Relaxed structures: R-3 CaSnF6(01-12) on P63mc InN(10-10)

2 cells of CaSnF6(01-12) on 3 of InN(10-10), with [01-1-1] along [0001]; the film is strained by +2.6% and −2.8% in the plane and +0.7% along its normal. The learned potential PET-MAD placed the film on the substrate, for up to three pairs of terminations. DFT then relaxed up to 6 Å on each side of the interface, with the rest of the substrate held and the rest of the film rigid, and the same atoms of each slab alone.

The interface (10 Ca, 60 F, 48 In, 48 N and 10 Sn atoms), relaxed in r2SCAN+rVV10:
176
Lattice="0 5.723 0 -10.6212 0 0 0 0 56" pbc="T T F"
N -8.852 3.538 6.643
N -5.312 3.538 6.643
N -1.771 3.538 6.643
In -8.853 5.551 6.932
In -5.313 5.551 6.932
In -1.772 5.551 6.932
In -7.081 2.881 7.574
In -3.54 2.881 7.574
In 0 2.881 7.574
N -7.083 0.724 7.658
N -3.542 0.724 7.658
N -0.002 0.724 7.658
N -7.081 3.559 9.692
N -3.541 3.559 9.692
N -0.001 3.559 9.692
In -7.082 5.714 9.76
In -3.542 5.714 9.76
In -0.001 5.714 9.76
N -8.852 0.715 10.72
N -5.312 0.715 10.72
N -1.772 0.715 10.72
In -8.851 2.888 10.709
In -5.311 2.888 10.709
In -1.771 2.888 10.709
In -8.851 0.011 12.764
In -5.311 0.011 12.764
In -1.77 0.011 12.764
N -8.851 3.566 12.764
N -5.311 3.566 12.764
N -1.77 3.566 12.764
N -7.081 0.705 13.787
N -3.54 0.705 13.787
N 0 0.705 13.787
In -7.081 2.872 13.787
In -3.54 2.872 13.787
In 0 2.872 13.787
In -7.081 0.011 15.83
In -3.54 0.011 15.83
In 0 0.011 15.83
N -7.081 3.566 15.83
N -3.54 3.566 15.83
N 0 3.566 15.83
N -8.851 0.705 16.853
N -5.311 0.705 16.853
N -1.77 0.705 16.853
In -8.851 2.872 16.853
In -5.311 2.872 16.853
In -1.77 2.872 16.853
In -8.851 0.011 18.897
In -5.311 0.011 18.897
In -1.77 0.011 18.897
N -8.851 3.566 18.897
N -5.311 3.566 18.897
N -1.77 3.566 18.897
N -7.081 0.705 19.919
N -3.54 0.705 19.919
N 0 0.705 19.919
In -7.081 2.872 19.919
In -3.54 2.872 19.919
In 0 2.872 19.919
In -7.081 0.011 21.963
In -3.54 0.011 21.963
In 0 0.011 21.963
N -7.081 3.566 21.963
N -3.54 3.566 21.963
N 0 3.566 21.963
N -8.851 0.705 22.985
N -5.311 0.705 22.985
N -1.77 0.705 22.985
In -8.851 2.872 22.985
In -5.311 2.872 22.985
In -1.77 2.872 22.985
In -8.867 0.033 25.047
N -8.864 3.586 25.011
N -5.272 3.588 24.998
N -1.787 3.586 25.024
In -5.272 0.029 25.051
In -1.795 0.037 25.067
In -7.059 2.859 25.916
N -7.064 0.706 26.009
In -3.541 2.873 26.032
In -0.013 2.874 25.989
N -0.022 0.712 26.084
N -3.539 0.703 26.185
N -7.034 3.581 27.933
In -7.081 0 28.093
N -3.555 3.59 28.105
N -0.009 3.602 28.056
In 0 0.032 28.202
In -3.551 0.027 28.342
In -8.82 2.72 28.736
In -5.341 2.723 28.856
In -1.756 2.74 28.87
N -8.815 0.691 29.061
N -5.408 0.676 29.269
N -1.735 0.703 29.337
F -7.792 3.462 30.556
F -2.146 3.76 30.784
F -4.912 2.801 31.303
F -10.245 2.404 31.433
F -9.882 5.039 31.551
F -4.161 5.366 31.701
Ca -1.03 0.613 31.79
Ca -6.112 0.733 31.776
Sn -8.824 3.541 32.244
Sn -3.41 3.664 32.324
F -7.812 1.929 32.701
F -2.693 1.889 32.664
F -7.365 4.779 32.745
F -1.987 4.72 33.154
F -9.737 3.712 33.944
F -4.501 3.741 33.928
F -5.509 1.065 34.065
F -0.251 1.07 34.059
F -7.039 3.086 35.318
F -1.739 3.083 35.331
F -7.852 0.44 35.386
F -2.573 0.467 35.437
Sn -6.209 1.394 35.906
Sn -0.899 1.394 35.906
Ca -8.865 4.256 35.904
Ca -3.554 4.256 35.904
F -9.913 2.374 36.492
F -4.602 2.374 36.492
F -5.382 5.425 36.496
F -0.072 5.425 36.496
F -6.971 1.691 37.705
F -1.661 1.691 37.705
F -8.105 4.606 37.996
F -2.795 4.606 37.996
F -9.685 0.879 39.208
F -4.375 0.879 39.208
F -10.477 3.932 39.215
F -5.167 3.932 39.215
Ca -6.21 2.045 39.794
Ca -0.899 2.045 39.794
Sn -8.864 4.906 39.796
Sn -3.554 4.906 39.796
F -7.258 0.163 40.383
F -1.947 0.163 40.383
F -8.038 3.213 40.386
F -2.727 3.213 40.386
F -9.627 5.203 41.595
F -4.316 5.203 41.595
F -5.45 2.395 41.887
F -0.139 2.395 41.887
F -7.822 1.721 43.105
F -2.511 1.721 43.105
F -7.03 4.391 43.098
F -1.719 4.391 43.098
Sn -6.209 2.695 43.687
Sn -0.899 2.695 43.687
Ca -8.865 5.556 43.684
Ca -3.554 5.556 43.684
F -5.396 0.997 44.27
F -0.086 0.997 44.27
F -9.908 3.664 44.262
F -4.597 3.664 44.262
F -7.019 2.981 45.464
F -1.709 2.981 45.464
F -8.173 0.155 45.824
F -2.862 0.155 45.824
F -9.751 2.131 46.973
F -4.441 2.131 46.973
F -10.508 5.092 46.994
F -5.198 5.092 46.994
Ca -6.289 3.252 47.523
Ca -0.979 3.252 47.523
Sn -8.949 0.43 47.631
Sn -3.639 0.43 47.631
F -7.322 1.423 48.169
F -2.011 1.423 48.169
F -8.052 4.463 48.197
F -2.741 4.463 48.197
F -9.85 0.719 49.303
F -4.539 0.719 49.303

The strained slab of R-3 CaSnF6(01-12) alone (10 Ca, 60 F and 10 Sn atoms), relaxed in r2SCAN+rVV10:
80
Lattice="0 5.723 0 -10.6212 0 0 0 0 32" pbc="T T F"
F -7.578 2.65 6.679
F -2.127 4.586 6.788
F -9.748 4.954 7.123
F -4.72 2.757 7.244
F -10.166 2.291 7.553
F -4.458 5.456 7.74
Ca -6.169 1.154 8.012
Sn -8.713 3.536 8.03
Ca -0.799 0.492 8.064
Sn -3.357 3.857 8.149
F -7.288 4.902 8.222
F -2.33 2.169 8.26
F -7.86 2.144 9.14
F -2.088 4.853 9.301
F -9.569 4.168 9.701
F -4.34 3.615 9.84
F -5.494 1.057 10.145
F -0.186 1.119 10.138
F -7.875 0.436 11.4
F -7.023 3.143 11.439
F -1.733 3.107 11.378
F -2.619 0.501 11.476
Sn -6.25 1.399 11.941
Sn -0.94 1.399 11.941
Ca -8.906 4.261 11.938
Ca -3.596 4.261 11.938
F -9.954 2.379 12.527
F -4.644 2.379 12.527
F -5.424 5.43 12.531
F -0.113 5.43 12.531
F -7.013 1.696 13.739
F -1.702 1.696 13.739
F -8.147 4.612 14.031
F -2.836 4.612 14.031
F -9.727 0.885 15.243
F -4.416 0.885 15.243
F -10.519 3.938 15.25
F -5.208 3.938 15.25
Ca -6.251 2.05 15.829
Ca -0.94 2.05 15.829
Sn -8.906 4.911 15.831
Sn -3.595 4.911 15.831
F -7.299 0.168 16.417
F -1.988 0.168 16.417
F -8.079 3.219 16.421
F -2.768 3.219 16.421
F -9.668 5.208 17.63
F -4.357 5.208 17.63
F -5.491 2.401 17.922
F -0.181 2.401 17.922
F -7.863 1.727 19.14
F -2.553 1.727 19.14
F -7.071 4.396 19.133
F -1.761 4.396 19.133
Sn -6.25 2.7 19.721
Sn -0.94 2.7 19.721
Ca -8.906 5.562 19.719
Ca -3.596 5.562 19.719
F -5.438 1.003 20.304
F -0.127 1.003 20.304
F -9.949 3.67 20.297
F -4.638 3.67 20.297
F -7.061 2.986 21.499
F -1.75 2.986 21.499
F -8.214 0.161 21.859
F -2.904 0.161 21.859
F -9.793 2.137 23.008
F -4.482 2.137 23.008
F -10.55 5.098 23.029
F -5.239 5.098 23.029
Ca -6.331 3.258 23.557
Ca -1.02 3.258 23.557
Sn -8.991 0.435 23.665
Sn -3.68 0.435 23.665
F -7.363 1.429 24.204
F -2.052 1.429 24.204
F -8.093 4.469 24.231
F -2.783 4.469 24.231
F -9.891 0.725 25.338
F -4.58 0.725 25.338
